Relaxed structures: Fdd2 Sr3As4(010) on P-3m1 CaMg2Bi2(10-11)

3 cells of Sr3As4(010) on 3 of CaMg2Bi2(10-11), with [10-3] along [1-10-1]; the film is strained by −3.3% and −4.5% in the plane and +3.0% along its normal. The learned potential PET-MAD placed the film on the substrate, for up to three pairs of terminations. DFT then relaxed up to 6 Å on each side of the interface, with the rest of the substrate held and the rest of the film rigid, and the same atoms of each slab alone.

The interface (60 As, 42 Bi, 21 Ca, 42 Mg and 45 Sr atoms), relaxed in r2SCAN+rVV10:
210
Lattice="-7.1012 -8.6799 0 7.1012 -8.6799 0 0 0 60.48" pbc="T T F"
Mg -0.006 -15.341 6.861
Mg -2.373 -6.661 6.861
Mg 2.361 -6.661 6.861
Bi -2.373 -13.816 7.165
Bi 2.361 -13.816 7.165
Bi -0.006 -5.136 7.165
Ca -4.738 -11.551 7.724
Ca -0.004 -11.551 7.724
Ca 4.73 -11.551 7.724
Bi -2.372 -9.326 7.799
Bi 2.362 -9.326 7.799
Bi -0.005 -0.646 7.799
Mg -4.739 -7.857 8.672
Mg -0.005 -7.857 8.672
Mg 4.729 -7.857 8.672
Mg -2.366 -13.51 10.09
Mg 2.368 -13.51 10.09
Mg 0.001 -4.831 10.09
Bi -0.001 -11.97 10.904
Bi -2.368 -3.29 10.904
Bi 2.366 -3.29 10.904
Ca -2.366 -9.657 11.147
Ca 2.368 -9.657 11.147
Ca 0 -0.977 11.147
Bi -4.734 -7.409 11.556
Bi 0 -7.409 11.556
Bi 4.734 -7.409 11.556
Mg 0 -14.568 12.292
Mg -2.367 -5.888 12.292
Mg 2.367 -5.888 12.292
Mg -4.734 -11.541 13.771
Mg 0 -11.541 13.771
Mg 4.734 -11.541 13.771
Bi -2.367 -10.02 14.506
Bi 2.367 -10.02 14.506
Bi 0 -1.34 14.506
Ca -4.734 -7.746 14.838
Ca 0 -7.746 14.838
Ca 4.734 -7.746 14.838
Bi 0 -14.152 15.17
Bi -2.367 -5.472 15.17
Bi 2.367 -5.472 15.17
Mg -2.367 -12.631 15.905
Mg 2.367 -12.631 15.905
Mg 0 -3.951 15.905
Mg -2.367 -9.604 17.385
Mg 2.367 -9.604 17.385
Mg 0 -0.924 17.385
Bi -4.734 -8.084 18.12
Bi 0 -8.084 18.12
Bi 4.734 -8.084 18.12
Ca 0 -14.489 18.452
Ca -2.367 -5.809 18.452
Ca 2.367 -5.809 18.452
Bi -2.367 -12.215 18.784
Bi 2.367 -12.215 18.784
Bi 0 -3.535 18.784
Mg -4.734 -10.695 19.519
Mg 0 -10.695 19.519
Mg 4.734 -10.695 19.519
Mg -4.734 -7.668 20.998
Mg 0 -7.668 20.998
Mg 4.734 -7.668 20.998
Bi 0 -14.827 21.734
Bi -2.367 -6.147 21.734
Bi 2.367 -6.147 21.734
Ca -2.367 -12.553 22.066
Ca 2.367 -12.553 22.066
Ca 0 -3.873 22.066
Bi -4.734 -10.279 22.397
Bi 0 -10.279 22.397
Bi 4.734 -10.279 22.397
Mg -2.367 -8.758 23.133
Mg 2.367 -8.758 23.133
Mg 0 -0.078 23.133
Mg 0 -14.411 24.612
Mg -2.367 -5.731 24.612
Mg 2.367 -5.731 24.612
Bi -2.367 -12.89 25.347
Bi 2.367 -12.89 25.347
Bi 0 -4.211 25.347
Ca 0.003 -10.608 25.684
Ca 4.732 -10.603 25.664
Ca -4.71 -10.684 25.755
Bi 0.022 -17.036 25.94
Bi -2.362 -8.384 26.028
Bi 2.326 -8.327 26.051
Mg -4.715 -6.825 26.717
Mg -0.063 -6.791 26.82
Mg 4.738 -6.831 26.773
Mg -2.125 -12.473 28.22
Mg 2.263 -12.408 28.19
Mg -0.017 -3.773 28.234
Bi 4.723 -10.736 28.923
Ca -6.885 -8.775 29.026
Bi -4.673 -11.225 29.128
Ca -2.456 -8.957 29.324
Ca 2.36 -8.521 29.356
Bi 0.11 -10.954 29.537
Bi -1.879 -15.032 29.558
Bi -4.627 -6.556 29.589
Bi -0.195 -6.399 29.754
Mg 2.451 -5.296 29.997
Mg -2.502 -4.623 30.041
Mg 1.187 -13.238 31.104
Sr -2.294 -12.399 31.947
As 3.439 -6.862 32.051
Sr 4.725 -9.591 32.246
As 3.522 -12.455 32.369
As -3.342 -9.538 32.438
Sr -2.356 -6.775 32.441
As 0.025 -14.026 33.517
As 0.039 -2.382 33.525
Sr 1.227 -5.344 33.711
As -4.579 -11.155 33.773
Sr -5.745 -8.227 33.829
As -0.049 -8.235 33.8
As 2.493 -14.021 33.985
Sr 1.257 -11.051 33.976
As 2.388 -8.225 33.994
As -1.239 -12.522 35.013
As 5.98 -9.533 35.14
As -1.167 -6.601 35.303
Sr 4.704 -6.647 35.253
Sr -2.337 -9.558 35.39
Sr -2.309 -3.682 35.355
Sr 1.155 -13.822 36.829
Sr 1.191 -2.277 36.772
As 2.407 -10.95 36.949
As -4.729 -8.076 36.944
Sr 1.172 -8.018 36.854
As 2.412 -5.161 36.929
As -1.066 -15.435 38.32
As -1.066 -9.648 38.32
As -1.066 -3.862 38.32
As 3.541 -12.558 38.414
Sr -2.305 -12.519 38.358
As -3.561 -9.665 38.414
Sr 4.796 -9.626 38.358
As 3.541 -6.771 38.414
Sr -2.305 -6.732 38.358
As 0.064 -13.842 39.819
As 0.064 -8.055 39.819
As 0.064 -2.268 39.819
Sr 1.289 -10.934 39.928
Sr -5.812 -8.041 39.928
Sr 1.289 -5.148 39.928
Sr -2.269 -9.488 41.41
Sr 4.833 -6.594 41.41
Sr -2.268 -3.701 41.41
As -3.484 -12.394 41.523
As 3.618 -9.501 41.523
As -3.484 -6.608 41.523
As -0.019 -16.896 42.921
As -0.019 -11.109 42.921
As -0.019 -5.322 42.921
Sr 1.241 -13.964 42.978
As 2.478 -11.092 43.019
As -4.623 -8.199 43.019
Sr 1.241 -8.177 42.978
As 2.478 -5.306 43.019
Sr 1.241 -2.391 42.978
As -1.153 -15.318 44.422
As -1.153 -9.531 44.422
As -1.153 -3.745 44.422
Sr -2.355 -12.41 44.538
Sr 4.746 -9.517 44.538
Sr -2.355 -6.624 44.538
Sr 1.197 -10.964 46.017
Sr -5.904 -8.07 46.017
Sr 1.197 -5.177 46.017
As 2.399 -13.871 46.135
As -4.702 -10.978 46.135
As 2.399 -8.085 46.135
As -1.066 -12.542 47.537
As 6.035 -9.648 47.537
As -1.066 -6.755 47.537
As -3.561 -12.558 47.632
As 3.541 -9.665 47.632
Sr -2.305 -9.626 47.576
As -3.561 -6.771 47.632
Sr 4.796 -6.732 47.576
Sr -2.305 -3.839 47.576
As 0.089 -16.732 48.999
As 0.089 -10.945 48.999
As 0.089 -5.159 48.999
Sr 1.303 -13.825 49.135
Sr 1.303 -8.038 49.135
Sr 1.303 -2.251 49.135
Sr -2.295 -12.439 50.615
Sr 4.806 -9.545 50.615
Sr -2.295 -6.652 50.615
As 3.666 -12.455 50.758
As -3.435 -9.561 50.758
As 3.666 -6.668 50.758
Sr 1.171 -11.079 51.995
Sr -5.93 -8.186 51.995
Sr 1.172 -5.293 51.995
As 0.047 -13.964 52.091
As 0.047 -8.178 52.091
As 0.047 -2.391 52.091
As 2.498 -13.966 52.36
As -4.604 -11.072 52.36
As 2.498 -8.179 52.36
As -1.135 -12.483 53.641
Sr -2.16 -9.615 53.634
As 5.967 -9.589 53.641
As -1.135 -6.696 53.641
Sr 4.941 -6.722 53.634
Sr -2.16 -3.829 53.634

The strained slab of Fdd2 Sr3As4(010) alone (60 As and 45 Sr atoms), relaxed in r2SCAN+rVV10:
105
Lattice="-7.1012 -8.6799 0 7.1012 -8.6799 0 0 0 34.56" pbc="T T F"
Sr -2.45 -12.513 6.601
As 3.615 -12.493 6.636
As -3.486 -9.6 6.636
Sr 4.651 -9.62 6.6
Sr -2.45 -6.727 6.601
As 3.614 -6.707 6.637
As -0.024 -13.988 7.902
As -0.023 -8.201 7.902
As -0.024 -2.414 7.901
As 2.437 -13.978 8.178
As -4.664 -11.085 8.178
Sr 1.304 -11.095 8.239
Sr -5.797 -8.201 8.238
As 2.437 -8.192 8.179
Sr 1.304 -5.308 8.239
As -1.191 -12.456 9.485
As 5.911 -9.563 9.485
As -1.191 -6.67 9.485
Sr -2.346 -9.536 9.639
Sr 4.756 -6.643 9.639
Sr -2.346 -3.75 9.639
Sr 1.165 -13.831 11.117
Sr 1.165 -8.044 11.117
Sr 1.165 -2.258 11.117
As 2.391 -10.962 11.268
As -4.71 -8.069 11.268
As 2.391 -5.176 11.268
As -1.066 -15.447 12.628
As -1.066 -9.661 12.628
As -1.066 -3.874 12.628
As 3.54 -12.57 12.723
Sr -2.305 -12.531 12.667
As -3.561 -9.677 12.723
Sr 4.796 -9.638 12.667
As 3.54 -6.784 12.723
Sr -2.306 -6.745 12.667
As 0.064 -13.854 14.127
As 0.064 -8.067 14.127
As 0.064 -2.281 14.127
Sr 1.289 -10.947 14.237
Sr -5.812 -8.053 14.237
Sr 1.289 -5.16 14.237
Sr -2.269 -9.5 15.718
Sr 4.832 -6.607 15.718
Sr -2.269 -3.713 15.718
As -3.484 -12.406 15.831
As 3.617 -9.513 15.831
As -3.484 -6.62 15.831
As -0.019 -16.908 17.23
As -0.019 -11.121 17.23
As -0.019 -5.335 17.23
Sr 1.241 -13.976 17.287
As 2.478 -11.105 17.328
As -4.624 -8.211 17.328
Sr 1.241 -8.19 17.287
As 2.478 -5.318 17.328
Sr 1.241 -2.403 17.287
As -1.154 -15.33 18.731
As -1.154 -9.544 18.731
As -1.154 -3.757 18.731
Sr -2.356 -12.423 18.846
Sr 4.745 -9.529 18.846
Sr -2.356 -6.636 18.846
Sr 1.197 -10.976 20.326
Sr -5.904 -8.083 20.326
Sr 1.197 -5.189 20.326
As 2.398 -13.883 20.443
As -4.703 -10.99 20.443
As 2.398 -8.097 20.443
As -1.066 -12.554 21.846
As 6.035 -9.661 21.846
As -1.066 -6.767 21.846
As -3.561 -12.57 21.941
As 3.54 -9.677 21.941
Sr -2.305 -9.638 21.884
As -3.561 -6.784 21.941
Sr 4.796 -6.745 21.884
Sr -2.306 -3.851 21.884
As 0.088 -16.744 23.308
As 0.088 -10.958 23.308
As 0.088 -5.171 23.308
Sr 1.303 -13.837 23.444
Sr 1.303 -8.05 23.444
Sr 1.303 -2.264 23.444
Sr -2.295 -12.451 24.924
Sr 4.806 -9.558 24.924
Sr -2.295 -6.664 24.924
As 3.666 -12.467 25.067
As -3.435 -9.574 25.067
As 3.666 -6.68 25.067
Sr 1.171 -11.092 26.303
Sr -5.93 -8.198 26.303
Sr 1.171 -5.305 26.303
As 0.047 -13.977 26.4
As 0.047 -8.19 26.4
As 0.047 -2.403 26.4
As 2.497 -13.978 26.669
As -4.604 -11.085 26.669
As 2.497 -8.191 26.669
As -1.135 -12.495 27.949
Sr -2.16 -9.627 27.942
As 5.966 -9.602 27.949
As -1.135 -6.708 27.949
Sr 4.941 -6.734 27.942
Sr -2.16 -3.841 27.942
